Relaxed structures: amorphous SiO2/HfO2 with an oxide layer of 75% Pr and 25% Be

Each slab has the added oxide between SiO2 below and HfO2 above. Learned potentials melted, quenched and relaxed it. DFT then relaxed only its middle, for up to 12 steps.

A slab (Be2Hf24O107Pr6Si24), relaxed in r2SCAN:
163
Lattice="10.5 0 0 0 10.5 0 0 0 29" pbc="T T F"
O 5.676 0.878 5.263
O 5.989 3.707 5.395
O 4.788 8.552 5.479
O 7.83 5.786 5.671
O 5.156 6.067 6.026
Si 5.959 2.256 6.146
O -0.001 6.681 6.118
Si 5.198 10.013 6.082
Si 6.423 5.077 6.171
O 2.629 6.923 6.158
Si 4.192 7.309 6.385
O 2.158 2.069 6.54
O 1.403 4.589 6.535
Si 8.938 6.659 6.526
O 8.448 8.192 6.519
O 8.978 0.225 6.754
O 7.445 2.252 6.769
O 3.774 10.405 6.752
Si 1.363 6.176 6.858
O 10.113 2.678 7.061
O 6.44 9.789 7.104
O 4.737 2.256 7.246
Si 1.163 3.161 7.221
Si 3.377 1.341 7.335
Si 8.029 9.513 7.311
Si 8.837 1.728 7.366
O 6.666 4.734 7.766
O 8.926 6.031 8.036
O 4.245 7.67 7.983
O 1.363 6.406 8.486
O 6.693 7.176 8.607
Si 7.486 5.762 8.72
O 2.813 1.052 8.833
O 1.645 3.34 8.777
O 8.263 9.516 8.922
O 8.643 1.626 8.974
Si 5.213 7.354 9.223
Si 2.586 2.446 9.736
O 4.872 5.861 9.717
Si 8.895 0.219 9.855
O 3.87 3.435 9.955
Si 1.13 6.429 10.054
O 7.772 5.151 10.2
O 1.093 7.988 10.317
O 4.84 8.485 10.311
O 10.419 10.349 10.334
Si 3.914 4.932 10.601
O 2.386 5.625 10.725
O 10.275 5.893 10.819
O 2.46 9.883 11.115
O 8.053 0.37 11.221
O 1.901 2.285 11.184
Si 0.912 9.333 11.193
Si 8.757 5.582 11.409
Si 3.968 9.36 11.38
O 4.837 0.194 11.627
O 8.145 7.048 11.964
O 4.402 4.965 12.108
Si 2.362 2.577 12.724
O 9.09 4.714 12.724
O 3.912 8.502 12.733
O 0.415 8.877 12.652
Si 7.842 0.342 12.808
O 3.974 2.341 12.843
Be 3.17 5.25 12.906
Si 4.941 1.057 12.99
O 6.544 1.319 13.163
O 2.113 4.134 13.234
O 7.355 9.285 13.249
Si 7.407 7.645 13.335
Pr 10.453 6.771 13.523
O 5.897 7.049 13.64
O 1.513 1.642 13.7
O 8.923 0.927 13.808
O 3.16 6.421 13.927
Si 4.338 7.584 13.976
O 4.556 0.332 14.366
Pr 9.938 2.932 14.513
O 8.309 6.958 14.487
O 0.319 5.461 15.367
O 4.408 8.394 15.367
Pr 6.603 0.131 15.706
Pr 2.707 0.954 15.655
Pr 2.684 4.761 15.75
Pr 6.756 5.263 15.65
O 8.102 3.273 15.948
O 4.184 2.821 16.037
O 1.178 2.774 16.117
O 4.671 5.907 16.167
O 8.102 9.136 16.165
Be 10.2 5.576 16.74
Hf 4.569 7.63 17.294
O 2.58 6.748 17.531
O 6.682 6.791 17.452
O 9.909 6.886 17.539
O 6.355 1.543 17.596
O 2.739 9.366 17.644
O 9.975 4.388 17.731
O 5.959 9.314 17.703
O 9.768 1.752 17.835
O 6.317 4.157 17.827
O 2.792 1.575 17.891
Hf 8.16 8.241 17.872
Hf 8.024 2.821 18.027
O 2.793 4.102 17.992
O 10.023 9.388 17.982
Hf 4.575 2.844 18.058
Hf 1.047 2.777 18.206
Hf 1.134 8.144 18.221
O 4.627 6.631 19.152
Hf 6.21 0.111 19.315
Hf 6.391 5.56 19.319
Hf 2.898 0.114 19.366
Hf 9.738 0.325 19.366
Hf 2.865 5.541 19.371
Hf 9.817 5.555 19.425
O 4.625 1.399 19.501
O 7.955 1.365 19.52
O 8.127 6.658 19.518
O 1.039 1.286 19.605
O 1.076 6.648 19.608
O 8.14 4.099 19.712
O 7.998 9.354 19.651
O 1.017 4.099 19.827
O 4.603 4.161 19.788
O 1.257 9.273 19.86
O 4.53 9.401 19.877
O 6.33 0 21.466
O 9.823 0.002 21.467
O 2.831 5.247 21.465
O 6.329 5.25 21.464
O 9.822 5.25 21.465
O 2.83 10.497 21.465
O 2.835 2.721 21.657
O 6.335 2.723 21.662
O 9.834 2.725 21.662
O 2.836 7.971 21.658
O 6.336 7.974 21.663
O 9.834 7.975 21.662
Hf 1.085 3.837 21.949
Hf 4.585 3.838 21.949
Hf 1.085 9.087 21.95
Hf 8.083 3.84 21.952
Hf 4.586 9.088 21.95
Hf 8.084 9.091 21.954
Hf 2.835 1.252 23.049
Hf 2.835 6.501 23.047
Hf 6.335 1.253 23.052
Hf 9.834 1.254 23.051
Hf 6.335 6.501 23.051
Hf 9.834 6.504 23.05
O 1.081 5.208 23.417
O 4.584 5.207 23.421
O 8.08 5.21 23.424
O 1.081 10.458 23.419
O 4.585 10.458 23.422
O 8.08 10.461 23.426
O 1.087 2.399 23.475
O 4.583 2.4 23.476
O 8.086 2.403 23.477
O 1.087 7.649 23.475
O 4.584 7.649 23.476
O 8.086 7.652 23.478

A slab (Be2Hf24O107Pr6Si24), relaxed in r2SCAN:
163
Lattice="10.5 0 0 0 10.5 0 0 0 29" pbc="T T F"
O 1.223 1.496 5.428
O 0.797 4.043 5.421
O 8.543 4.627 5.397
O 10.306 6.548 5.419
O 3.434 2.932 5.712
O 5.775 4.204 5.658
O 0.224 9.252 5.757
Si 10.056 5 5.901
Si 1.808 2.898 6.037
Si 1.114 0.074 6.209
Si 7.151 4.893 6.221
O 2.092 7.518 6.249
O 6.842 6.506 6.253
Si 0.482 7.724 6.301
O 2.669 10.062 6.263
Si 4.738 3.371 6.615
O 4.549 8.046 6.559
Si 3.081 8.616 6.897
Si 5.918 7.465 7.19
O 5.706 2.26 7.385
O 10.038 4.964 7.533
O 0.391 0.531 7.578
O 1.788 3.089 7.674
O 7.397 4.171 7.668
O 6.677 8.809 7.672
O 8.363 1.619 7.763
O 4.088 4.281 7.811
O 0.072 7.45 7.877
Si 7.131 2.637 8.152
Si 9.507 0.617 8.385
Si 2.647 4.184 8.547
O 1.87 5.605 8.536
O 5.611 6.534 8.482
O 2.691 8.867 8.462
O 8.942 9.605 8.49
Si 0.286 5.98 8.557
Si 7.537 9.067 9.018
O 7.143 2.695 9.743
O 9.924 1.088 9.865
O 6.813 10.207 9.913
Si 6.293 6.601 9.958
O 7.535 7.732 9.959
O 2.758 3.604 10.063
O 10.318 5.95 10.083
Si 2.842 9.035 10.057
O 7.122 5.287 10.201
O 4.245 9.745 10.385
O 1.534 9.908 10.556
Si 7.545 3.856 10.784
O 2.809 7.623 10.848
Si 0.467 0.564 10.948
O 9.139 3.902 11.091
Si 5.629 10.344 11.053
O 5.342 7.004 11.186
O 5.346 1.319 11.512
O 1.34 1.793 11.495
Si 2.201 3.218 11.539
Si 10.177 5.104 11.478
O 1.054 4.332 11.971
Si 3.861 7.06 11.991
O 6.705 3.663 12.101
O 10.125 10.463 12.233
O 6.129 9.393 12.31
O 3.565 5.634 12.563
O 9.665 6.138 12.612
O 3.26 2.79 12.69
Pr 8.051 8.038 12.75
Be 4.88 1.683 12.917
O 8.123 1.591 13.071
O 3.856 8.228 13.189
Si 7.253 2.969 13.467
Si 9.247 0.566 13.553
Be 5.068 9.37 13.559
Pr 2.112 0.401 13.691
O 4.395 0.332 13.767
O 5.831 2.403 14.029
O 8.193 4.03 14.165
O 8.725 9.71 14.262
O 10.379 1.304 14.435
Pr 3.372 4.389 14.546
O 7.575 7.02 14.677
O 1.892 6.37 14.894
Pr 9.884 5.325 15.009
O 5.636 8.865 15.002
O 4.903 6.423 15.317
Hf 3.175 7.707 15.256
O 2.358 1.832 15.353
O 2.01 9.364 15.414
Si 6.198 7.391 15.524
O 1.325 4.078 15.933
Pr 5.009 1.114 15.969
Hf 0.513 2.179 16.157
O 4.717 3.433 16.168
O 9.33 3.361 16.314
O 6.762 7.553 17.042
Pr 8.523 9.221 16.954
O 6.974 0.442 17.236
O 0.084 0.494 17.316
O 3.245 8.076 17.267
O 0.089 8.271 17.392
O 3.312 0.385 17.524
O 3.416 5.579 17.603
O 10.278 5.603 17.587
Hf 1.774 9.433 17.615
O 6.929 4.939 17.799
Hf 4.957 4.201 17.94
Hf 1.696 4.543 17.924
Hf 8.767 4.156 18.088
O 0.429 2.96 18.307
O 5.447 2.367 18.589
O 3.082 3.231 18.617
O 8.521 7.899 18.983
Hf 6.903 1.058 19.123
O 8.45 2.488 19.082
Hf 6.833 6.762 19.067
Hf 3.506 7.042 19.132
Hf 10.378 7.052 19.106
Hf 10.254 1.29 19.211
Hf 3.572 1.369 19.191
O 5.24 7.911 19.272
O 1.731 8.174 19.311
O 8.695 0.032 19.573
O 1.632 0.42 19.558
O 5.099 5.419 19.649
O 1.553 5.604 19.616
O 5.159 0.173 19.719
O 8.747 5.459 19.68
O 3.398 1.403 21.289
O 6.903 1.403 21.289
O 10.391 1.407 21.294
O 3.407 6.658 21.295
O 6.902 6.656 21.298
O 10.401 6.659 21.303
O 3.401 4.13 21.48
O 6.901 4.129 21.489
O 10.398 4.133 21.492
O 3.397 9.378 21.488
O 6.901 9.375 21.491
O 10.396 9.378 21.495
Hf 1.652 5.249 21.779
Hf 5.151 5.247 21.777
Hf 8.649 5.248 21.785
Hf 1.647 10.495 21.778
Hf 5.15 10.492 21.772
Hf 8.647 10.496 21.779
Hf 3.399 2.66 22.871
Hf 6.898 2.656 22.875
Hf 10.397 2.66 22.879
Hf 3.4 7.909 22.882
Hf 6.899 7.908 22.885
Hf 10.398 7.911 22.889
O 1.647 1.368 23.246
O 5.15 1.364 23.241
O 8.645 1.365 23.252
O 1.652 3.808 23.301
O 5.146 3.806 23.302
O 8.647 3.807 23.309
O 1.657 6.617 23.253
O 5.15 6.614 23.255
O 8.648 6.616 23.26
O 1.648 9.06 23.309
O 5.149 9.058 23.305
O 8.647 9.059 23.313

A slab (Be2Hf24O107Pr6Si24), relaxed in r2SCAN:
163
Lattice="10.5 0 0 0 10.5 0 0 0 29" pbc="T T F"
O 4.267 8.167 5.24
O 5.078 5.465 5.293
O 4.216 2.88 5.368
O 3.462 0.288 5.483
O 9.48 2.924 5.68
O 6.843 3.628 5.732
O 1.594 2.156 5.762
Si 5.203 6.975 5.919
O 1.657 8.867 5.879
Si 3.172 1.799 6.039
Si 5.261 3.991 5.993
O 6.788 7.422 6.021
Si 3.259 9.254 5.99
O 10.28 0.239 6.115
O 8.656 5.58 6.202
Si 0.085 1.847 6.311
Si 8.335 3.964 6.307
O 9.494 8.159 6.251
Si 0.212 9.227 6.602
Si 8.275 7.118 6.683
O 4.516 6.729 7.359
O 4.916 3.97 7.606
O 3.715 9.208 7.561
O 3.427 1.845 7.65
O 0.013 2.103 7.913
O 8.313 3.641 7.887
O 0.502 9.185 8.221
O 8.092 7.309 8.303
Si 3.869 7.798 8.358
Si 4.4 2.756 8.579
Si 9.313 2.744 8.781
O 2.362 7.375 8.786
O 5.733 1.923 8.974
O 10.431 6.809 9.064
O 8.361 1.508 9.235
Si 0.978 8.027 9.215
Si 8.935 6.983 9.652
O 4.64 7.722 9.797
O 3.598 3.249 9.903
Si 6.951 1.672 9.979
O 10.099 3.536 9.953
O 8.646 5.621 10.507
O 0.885 8.746 10.652
O 8.86 8.176 10.767
O 6.606 0.41 10.9
O 7.207 3.007 10.894
Si 9.854 4.639 11.095
O 9.661 0.237 11.32
O 0.498 5.814 11.418
Si 4.362 7.691 11.413
Si 10.015 9.207 11.411
Si 3.464 3.473 11.505
O 2.799 7.39 11.773
O 2.808 4.859 11.936
O 4.954 9.088 11.909
O 4.947 3.508 12.122
O 2.472 2.367 12.198
Si 6.546 3.538 12.268
Si 1.887 6.129 12.273
O 5.158 6.592 12.288
Si 5.977 10.279 12.253
O 9.593 3.966 12.53
O 7.09 5.028 12.655
O 4.949 0.871 12.905
O 10.173 8.762 12.986
Pr 9.042 1.446 13.089
O 7.172 9.982 13.276
O 7.037 2.571 13.438
Si 6.087 6.039 13.484
Pr 9.316 6.464 13.476
Si 1.938 2.062 13.693
O 0.967 0.795 13.766
O 1.295 6.314 13.756
O 7.104 7.119 14.145
Si 4.508 0.732 14.444
O 3.366 1.983 14.622
O 1.284 3.273 14.581
O 5.405 5.136 14.625
O 3.588 9.965 14.694
Hf 0.3 9.559 14.866
O 9.084 0.158 15.141
Be 10.342 3.767 15.134
O 9.781 7.884 15.386
O 1.845 8.374 15.413
O 5.689 0.847 15.511
O 9.297 2.715 15.509
O 10.03 5.226 15.523
Pr 7.314 9.085 15.497
Pr 6.7 3.058 15.674
Hf 1.075 6.576 15.921
O 2.673 5.328 15.993
Hf 2.91 3.413 16.164
O 5.213 8.296 16.344
Hf 3.426 9.092 16.477
Pr 4.813 6.037 16.746
O 0.6 10.491 16.801
Hf 9.396 1.278 16.955
O 4.686 3.575 16.983
O 7.233 4.846 17.125
O 7.518 1.86 17.512
O 1.707 3.104 17.564
O 2.742 7.478 17.624
O 8.414 10.05 17.698
O 3.046 0.028 17.814
O 0.273 6.5 17.805
Hf 8.864 5.624 17.936
O 8.01 7.529 17.937
Be 8.918 8.796 18.609
Hf 1.108 0.008 18.836
O 10.39 1.545 18.812
O 9.821 4.131 18.779
O 5.276 6.027 18.969
O 0.02 8.806 19.027
Hf 7.114 0.394 19.128
O 5.352 1.487 19.117
Pr 6.303 3.676 19.112
Hf 1.527 7.241 19.23
O 5.481 9.275 19.17
Hf 1.009 3.431 19.381
Hf 6.564 7.405 19.442
Hf 4.047 0.145 19.554
O 2.016 5.331 19.762
O 7.828 5.664 19.779
O 2.445 1.664 19.864
O 7.936 9.046 19.924
O 2.528 9.063 19.893
O 7.813 1.967 19.999
O 1.207 0.197 21.52
O 6.457 0.194 21.521
O 1.207 3.695 21.522
O 6.455 3.696 21.522
O 1.207 7.196 21.52
O 6.457 7.192 21.52
O 3.735 0.197 21.721
O 8.987 0.193 21.72
O 3.735 3.699 21.721
O 8.985 3.691 21.721
O 3.736 7.197 21.719
O 8.986 7.194 21.718
Hf 2.624 1.947 22.005
Hf 7.874 1.942 22.006
Hf 2.624 5.448 22.006
Hf 7.874 5.443 22.005
Hf 2.624 8.946 22.005
Hf 7.875 8.945 22.005
Hf 5.21 0.195 23.108
Hf 10.463 0.192 23.108
Hf 5.209 3.696 23.109
Hf 10.461 3.691 23.108
Hf 5.212 7.195 23.107
Hf 10.46 7.192 23.107
O 1.258 1.944 23.478
O 4.064 1.948 23.534
O 6.505 1.944 23.477
O 9.317 1.942 23.533
O 1.258 5.446 23.479
O 4.067 5.449 23.532
O 6.509 5.447 23.48
O 9.318 5.443 23.53
O 1.258 8.944 23.478
O 4.066 8.945 23.532
O 6.507 8.947 23.477
O 9.317 8.943 23.532

A slab (Be2Hf24O107Pr6Si24), relaxed in r2SCAN:
163
Lattice="10.5 0 0 0 10.5 0 0 0 29" pbc="T T F"
O 6.141 0.869 5.227
O 4.824 8.987 5.348
O 5.346 5.989 5.405
O 8.602 1.873 5.513
O 6.362 3.542 5.453
O 3.577 0.885 5.847
Si 7.016 2.098 5.853
Si 4.957 0.007 5.955
O 0.947 1.643 5.987
O 10.083 3.88 5.976
O 9.335 6.486 6.037
Si 5.143 7.518 6.015
O 1.465 5.712 6.081
Si 9.977 2.309 6.322
Si 5.979 4.816 6.383
Si 10.425 5.354 6.533
O 6.708 7.78 6.495
O 1.809 9.721 6.639
Si 2.174 0.802 6.668
Si 7.979 6.825 6.913
O 3.753 7.246 6.878
O 7.331 5.355 7.102
Si 2.366 6.455 7.232
O 6.782 2.084 7.466
O 5.356 10.391 7.552
O 5.014 4.557 7.663
O 1.222 7.476 7.777
O 9.706 1.882 7.869
Si 1.21 9.049 7.987
O 10.347 5.186 8.148
O 8.545 7.534 8.233
Si 6.513 0.741 8.323
O 2.41 1.189 8.264
O 10.334 9.829 8.262
O 7.905 10.429 8.342
O 2.702 5.34 8.359
Si 9.359 0.531 8.703
Si 4.13 4.897 8.98
O 2.256 9.297 9.239
Si 2.599 0.371 9.653
O 0.718 3.161 9.719
Si 10.421 4.608 9.671
O 6.261 1.303 9.788
Si 8.048 7.855 9.81
O 4.485 6.103 9.944
O 4.225 3.583 9.967
O 6.523 8.46 10.004
O 9.49 1.059 10.236
O 3.975 0.465 10.398
O 8.983 4.183 10.362
O 1.454 0.835 10.643
O 7.927 6.426 10.553
O 9.075 8.805 10.583
Si 0.296 1.966 10.714
O 0.786 5.521 10.665
Pr 2.596 7.256 10.71
Si 5.372 0.915 11.066
Si 4.975 3.763 11.417
Si 8.001 5.054 11.356
O 6.495 4.389 11.518
Si 5.805 8.65 11.473
O 4.255 8.406 11.559
O 6.069 10.239 11.886
O 5.22 2.225 11.99
O 0.137 2.275 12.245
O 1.265 8.912 12.188
Pr 9.77 10.049 12.37
O 3.998 4.339 12.575
O 6.615 7.83 12.625
Pr 1.469 4.29 12.672
O 8.673 5.209 12.836
O 1.912 6.552 12.893
Si 1.443 7.974 13.466
O 0.012 8.018 14.12
O 8.398 0.695 14.181
Si 6.514 7.755 14.244
O 0.098 4.202 14.371
Si 9.063 4.653 14.369
Pr 5.477 3.947 14.479
O 7.95 3.48 14.65
O 2.435 8.392 14.644
O 6.419 6.205 14.695
Be 7.687 1.919 14.818
O 7.902 8.522 14.778
O 5.364 8.607 15.002
Be 8.332 10.019 15.098
O 9.023 5.866 15.526
O 6.313 1.716 15.613
Hf 9.594 7.799 15.845
Hf 3.65 9.144 15.94
O 3.236 0.525 15.964
O 4.277 4.947 15.979
O 9.4 9.868 16.247
Pr 6.069 6.265 17.111
O 0.43 7.21 17.342
Pr 2.616 5.707 17.373
O 4.103 7.604 17.367
O 1.955 9.286 17.374
Hf 6.061 1.17 17.508
O 0.509 4.441 17.521
O 8.233 7.469 17.486
O 8.065 2.087 17.552
O 0.814 1.563 17.749
O 4.293 2.187 17.684
Hf 2.707 0.69 17.922
Hf 9.47 0.654 17.852
O 7.727 4.816 18.033
O 4.725 10.09 17.95
Hf 9.538 5.711 18.112
O 7.449 10.232 18.288
O 4.911 5.047 18.638
Hf 0.84 3.202 19.131
Hf 1.054 8.508 19.066
O 9.86 9.65 19.113
Hf 8 3.234 19.225
O 2.449 4.366 19.211
Hf 4.202 8.533 19.185
Hf 8.022 8.55 19.181
Hf 4.232 3.383 19.275
O 6.163 2.231 19.516
O 6.138 7.7 19.476
O 9.676 4.401 19.648
O 2.594 7.186 19.562
O 2.619 9.806 19.608
O 2.591 1.941 19.677
O 9.556 1.87 19.655
O 9.648 7.142 19.66
O 0.876 3.121 21.317
O 4.37 3.123 21.316
O 7.878 3.12 21.314
O 0.875 8.37 21.312
O 4.37 8.372 21.312
O 7.877 8.37 21.31
O 0.879 0.594 21.507
O 4.378 0.597 21.506
O 7.879 0.595 21.508
O 0.88 5.842 21.508
O 4.377 5.846 21.507
O 7.88 5.844 21.502
Hf 2.627 1.715 21.8
Hf 6.129 1.712 21.798
Hf 9.63 1.712 21.8
Hf 2.628 6.963 21.799
Hf 6.13 6.962 21.794
Hf 9.63 6.961 21.795
Hf 0.879 4.377 22.901
Hf 4.378 4.38 22.899
Hf 7.88 4.378 22.895
Hf 0.878 9.625 22.897
Hf 4.377 9.629 22.896
Hf 7.879 9.625 22.895
O 2.629 0.278 23.326
O 6.128 0.276 23.325
O 9.629 0.275 23.327
O 2.627 3.087 23.272
O 6.127 3.088 23.266
O 9.629 3.085 23.27
O 2.631 5.529 23.328
O 6.131 5.528 23.322
O 9.627 5.527 23.324
O 2.626 8.337 23.268
O 6.128 8.336 23.262
O 9.627 8.334 23.265

A slab (Be2Hf24O107Pr6Si24), relaxed in r2SCAN:
163
Lattice="10.5 0 0 0 10.5 0 0 0 29" pbc="T T F"
O 1.266 4.502 5.292
O 0.423 7.21 5.401
O 9.204 5.132 5.469
O 2.024 1.841 5.617
O 6.231 4.824 5.657
O 7.524 7.031 5.726
O 1.295 9.807 5.685
O 9.134 9.117 5.84
O 6.347 9.361 5.807
Si 0.225 5.643 5.856
O 3.734 3.728 6.001
Si 2.143 3.384 6.121
Si 7.704 5.474 6.063
Si 0.193 8.676 6.125
O 3.873 10.435 6.209
Si 7.675 8.526 6.287
Si 2.305 0.413 6.351
Si 4.957 4.532 6.685
Si 5.14 9.681 6.882
O 4.251 5.845 7.324
O 0.579 5.734 7.45
O 7.866 5.01 7.612
O 4.654 8.32 7.621
O 1.551 3.405 7.663
O 0.396 8.59 7.717
O 2.048 0.667 7.935
O 5.615 3.677 7.902
O 7.579 8.41 7.913
O 5.914 10.472 8.084
O 7.849 2.363 8.351
Si 7.139 3.821 8.431
Si 4.088 7.032 8.411
Si 1.022 4.642 8.575
O 2.556 7.418 8.761
Si 7.001 9.549 8.907
O 10.329 1.258 9.132
Si 1.189 8.236 9.065
Si 1.345 0.688 9.365
Si 8.763 1.527 9.456
O 2.297 5.016 9.473
O 8.08 0.06 9.556
O 10.373 4.693 9.75
O 4.517 6.22 9.801
O 6.93 4.42 9.916
O 1.367 9.629 9.899
O 0.327 7.311 10.039
O 6.371 8.617 10.069
O 2.25 1.58 10.306
Si 3.529 5.051 10.505
O 3.965 3.513 10.721
O 8.729 2.42 10.788
Si 10.241 6.003 10.778
O 8.635 6.236 10.904
Si 7.333 5.315 11.156
Si 3.228 2.222 11.464
Si 5.914 8.062 11.517
O 4.446 1.207 11.832
O 6.305 6.447 11.752
O 4.38 8.499 11.759
O 3.098 5.567 11.988
Si 8.75 3.012 12.287
O 0.347 6.096 12.262
O 7.694 4.286 12.372
O 2.186 2.47 12.653
O 6.64 8.859 12.731
O 10.178 3.644 12.773
Pr 2.301 7.818 12.901
Hf 4.848 10.222 13.025
O 8.383 1.717 13.187
Be 0.842 2.658 13.292
O 4.456 3.831 13.508
Si 3.384 5.002 13.602
Be 0.188 5.163 13.567
O 3.072 9.926 13.64
Pr 7.741 6.851 13.998
O 1.782 4.769 14.162
O 3.868 6.49 14.154
O 0.175 1.785 14.426
O 5.851 0.475 14.62
O 0.95 8.287 14.601
Si 9.055 1.803 14.701
O 9.724 5.751 14.768
O 8.214 3.085 15.241
Pr 5.556 2.95 15.345
O 8.668 8.446 15.332
O 6.777 5.232 15.36
O 6.074 7.974 15.439
Pr 1.753 0.12 15.56
O 8.691 0.609 15.714
Hf 7.067 9.73 15.706
O 3.887 4.639 15.894
Hf 5.086 6.238 15.997
Hf 10.41 7.683 16.135
O 2.642 2.324 16.237
Hf 1.863 4.247 16.274
O 3.407 9.224 16.315
Hf 8.779 4.621 16.521
O 10.483 3.659 16.604
O 1.309 6.155 17.005
O 0.367 9.411 17.027
O 9.004 6.537 17.442
O 3.918 6.962 17.488
O 6.778 10.42 17.497
O 5.061 2.598 17.656
Si 3.368 8.483 17.689
O 5.922 5.619 17.809
O 2.19 0.434 17.997
O 8.11 3.462 18.012
Pr 8.864 1.237 18.242
Hf 3.199 2.154 18.222
O 2.362 4.044 18.36
O 2.096 8.138 18.683
O 4.486 8.928 18.791
Hf 1.957 6.005 18.973
O 9.599 9.07 19.086
Hf 0.955 9.828 19.119
Hf 5.493 7.039 19.158
Hf 8.82 7.32 19.32
Hf 5.821 10.333 19.333
Pr 6.302 3.704 19.376
O 6.931 8.52 19.407
O 0.16 1.048 19.718
O 4.15 1.114 19.736
O 7.142 1.312 19.794
O 0.165 6.399 19.768
O 7.21 6.07 19.871
O 3.785 6.216 19.881
O 1.984 4.887 21.458
O 5.487 4.878 21.461
O 8.983 4.882 21.458
O 1.978 10.133 21.457
O 5.485 10.129 21.463
O 8.975 10.132 21.461
O 1.982 7.409 21.643
O 8.979 7.406 21.648
O 1.984 2.157 21.659
O 5.484 2.154 21.666
O 8.982 2.157 21.662
O 5.481 7.403 21.651
Hf 0.231 1.043 21.947
Hf 0.23 6.292 21.936
Hf 3.729 6.29 21.941
Hf 7.231 6.287 21.941
Hf 3.732 1.043 21.953
Hf 7.233 1.04 21.954
Hf 1.984 3.628 23.044
Hf 5.485 3.625 23.048
Hf 8.985 3.628 23.046
Hf 1.98 8.873 23.037
Hf 5.482 8.87 23.041
Hf 8.98 8.871 23.04
O 0.233 4.917 23.409
O 3.731 4.916 23.413
O 7.236 4.915 23.416
O 0.227 10.162 23.412
O 3.726 10.161 23.416
O 7.229 10.159 23.421
O 0.235 2.477 23.475
O 3.733 2.476 23.48
O 7.235 2.474 23.482
O 0.232 7.721 23.463
O 3.728 7.721 23.467
O 7.23 7.719 23.468

A slab (Be2Hf24O107Pr6Si24), relaxed in r2SCAN:
163
Lattice="10.5 0 0 0 10.5 0 0 0 29" pbc="T T F"
O 4.432 2.27 5.181
O 1.666 3.479 5.298
O 6.175 0.134 5.466
O 9.395 3.806 5.525
O 7.003 2.709 5.599
O 8.606 9.774 5.85
Si 5.783 1.675 5.908
Si 3.135 2.977 5.914
O 7.207 5.324 6.141
O 6.801 7.912 6.123
Si 0.353 3.848 6.249
O 0.163 8.031 6.173
Si 7.929 3.869 6.252
Si 7.053 9.508 6.293
O 0.58 0.2 6.407
O 3.737 4.37 6.479
O 2.503 6.864 6.626
Si 10.016 9.482 6.59
O 2.725 1.775 6.92
O 0.433 5.36 6.866
Si 6.63 6.561 7.028
Si 0.928 6.899 7.079
Si 3.577 5.791 7.225
O 5.041 6.431 7.317
Si 1.262 1.297 7.409
O 0.365 2.667 7.396
O 5.627 1.62 7.543
O 8.175 3.65 7.838
O 6.676 9.743 7.866
O 9.646 9.429 8.158
O 7.392 6.573 8.473
Si 6.426 0.661 8.6
O 0.65 7.372 8.634
O 2.892 5.455 8.656
O 1.536 0.612 8.838
O 7.923 1.244 8.863
Si 7.919 2.859 9.181
Si 10.247 8.484 9.318
O 3.924 3.229 9.596
O 6.502 3.268 9.835
O 5.482 0.884 9.896
Si 3.009 4.511 10
Si 7.471 7.284 9.968
O 9.081 7.728 10.107
Si 5.165 2.46 10.338
O 9.072 3.183 10.255
Si 1.605 0.163 10.393
O 0.405 9.497 10.44
O 6.818 8.653 10.465
O 1.613 3.907 10.634
O 3.013 10.041 10.928
O 7.157 6.138 11.087
O 3.673 5.447 11.169
O 1.181 1.404 11.32
Pr 8.485 9.721 11.697
Si 8.718 2.864 11.805
O 9.56 5.609 11.83
O 1.487 6.732 11.81
O 4.892 2.493 11.887
Si 1.218 2.931 11.899
O 7.984 1.466 11.978
Si 7.993 5.556 12.349
Si 3.014 6.408 12.308
O 3.701 7.877 12.39
Si 3.355 9.472 12.448
O 10.172 3.028 12.545
O 7.718 3.938 12.522
Si 0.067 6.641 12.566
O 9.808 8.051 12.758
O 2.048 3.27 13.205
O 1.935 9.779 13.182
O 4.602 10.05 13.37
Pr 5.97 1.788 13.688
Be 3.287 4.009 13.774
O 3.069 5.655 13.764
O 7.851 6.177 13.809
O 0.392 5.979 14.036
O 8.215 10.09 13.977
Be 9.034 0.769 14.581
O 4.259 3.164 14.598
O 0.124 0.635 14.748
Si 1.373 10.084 14.704
O 8.246 2.118 14.933
Pr 8.765 8.021 14.894
Pr 9.908 3.855 15
O 0.8 8.61 15.185
Hf 4.683 9.415 15.428
Hf 1.644 6.794 15.519
O 2.768 10.487 15.477
O 6.422 8.269 15.671
O 3.413 7.783 15.854
O 5.397 0.75 15.973
O 10.287 6.47 16.402
Pr 3.259 2.219 16.497
O 1.031 3.152 16.451
Pr 7.014 2.252 17.161
O 8.932 3.65 17.251
O 2.231 5.811 17.278
O 5.082 3.448 17.357
O 8.604 8.743 17.373
O 4.887 9.028 17.538
O 8.887 0.882 17.555
Hf 6.707 7.776 17.615
O 1.517 0.785 17.714
Hf 10.488 2.062 17.883
O 1.504 8.274 17.872
O 5.292 6.353 18.035
Hf 3.435 7.474 17.994
Hf 10.07 7.503 18.105
O 8.139 6.395 18.279
O 3.134 3.552 18.991
Hf 4.952 4.547 18.954
Hf 8.748 4.662 19.041
Hf 1.714 4.839 19.078
Hf 8.554 10.145 19.099
O 0.077 3.6 19.224
O 6.899 3.982 19.237
Hf 1.601 9.963 19.172
Hf 5.014 10.182 19.243
O 6.814 8.879 19.292
O 6.751 0.937 19.401
O 10.419 6.125 19.542
O 3.38 8.847 19.506
O 10.21 8.996 19.478
O 3.46 0.872 19.562
O 3.291 6.127 19.618
O 10.316 0.964 19.661
O 1.605 5.034 21.242
O 5.104 5.036 21.241
O 8.614 5.035 21.242
O 1.607 10.284 21.241
O 5.108 10.288 21.241
O 8.614 10.283 21.242
O 1.606 2.312 21.438
O 5.103 2.315 21.434
O 8.603 2.312 21.439
O 1.603 7.562 21.441
O 5.102 7.563 21.438
O 8.6 7.561 21.44
Hf 3.354 1.2 21.725
Hf 6.852 1.202 21.726
Hf 10.355 1.199 21.725
Hf 10.352 6.449 21.728
Hf 3.352 6.451 21.727
Hf 6.851 6.45 21.728
Hf 1.606 3.785 22.827
Hf 5.103 3.786 22.825
Hf 8.607 3.785 22.826
Hf 1.603 9.036 22.827
Hf 5.103 9.037 22.826
Hf 8.604 9.035 22.827
O 10.355 2.639 23.249
O 3.353 5.081 23.2
O 6.854 5.08 23.197
O 10.356 5.08 23.202
O 3.353 10.331 23.198
O 6.855 10.331 23.196
O 10.355 10.329 23.2
O 3.355 2.64 23.251
O 6.851 2.641 23.251
O 3.354 7.891 23.252
O 6.849 7.889 23.254
O 10.351 7.889 23.252
